Relaxed point defects in AgIn3Se3Te2 (P1)

Each is one defect in a periodic cell, named by the atoms that it adds and removes. Nearby atoms may have rearranged, and its site needn't be the most stable one. Unless it was free, the lattice is the bulk crystal's, which may come from another functional.

One Ag vacancy (Ag6In21Se21Te14), relaxed in r2SCAN+rVV10:
62
Lattice="-9.0669 -6.7868 -0.0548 -0.0316 -0.1618 -13.5574 -6.1235 -20.2 6.6305" pbc="T T T"
Se -4.233 -6.089 -11.614
In -5.899 -7.883 -10.9
Te -4.426 -10.225 -10.206
Te -1.509 -3.654 -10.112
Ag -6.236 -12.366 -9.556
Se -10.328 -14.005 -8.877
Se -4.28 -14.048 -8.825
Se -7.275 -7.356 -8.767
In -11.633 -16.103 -8.288
In -5.67 -16.137 -8.26
In -8.703 -9.439 -8.292
Se -4.373 -4.86 -7.574
Se -10.659 -18.366 -7.502
Se -7.602 -11.625 -7.442
Te -10.66 -21.985 -6.457
Te -7.642 -15.229 -6.415
Te -4.552 -8.433 -6.372
Te -1.513 -1.688 -6.31
In -11.896 -24.446 -5.816
In -8.886 -17.673 -5.744
In -5.826 -10.854 -5.725
In -2.816 -4.12 -5.699
Se -7.368 -19.662 -5.105
Se -4.324 -12.855 -5.079
Se -10.333 -12.858 -5.04
Se -7.255 -6.105 -5.036
In -9 -21.476 -4.213
In -5.99 -14.63 -4.199
In -8.933 -7.874 -4.165
In -2.936 -7.848 -4.131
Te -13.514 -23.688 -3.567
Te -10.472 -16.933 -3.492
Te -7.402 -10.158 -3.449
Te -4.362 -3.402 -3.405
Ag -12.279 -19.073 -2.831
Ag -6.219 -19.041 -2.825
Ag -9.207 -12.277 -2.751
Ag -6.16 -5.534 -2.721
Se -10.334 -20.753 -2.117
Se -7.266 -13.976 -2.048
Se -4.214 -7.209 -1.975
In -11.666 -22.885 -1.534
In -8.662 -16.058 -1.475
In -5.617 -9.289 -1.407
In -2.55 -2.525 -1.387
Se -7.613 -18.288 -0.724
Se -4.562 -11.517 -0.659
Se -1.501 -4.737 -0.595
Te -13.633 -21.915 0.297
Te -10.6 -15.13 0.378
Te -7.547 -8.369 0.462
In -11.877 -17.548 1.043
In -5.844 -17.543 1.017
In -8.86 -10.767 1.166
Se -10.354 -19.54 1.663
Se -7.301 -12.769 1.689
In -12.02 -21.316 2.535
In -8.964 -14.524 2.62
Te -7.436 -16.838 3.268
Ag -9.234 -18.969 3.969
Se -7.274 -20.644 4.673
Se -13.667 -24.987 6.01
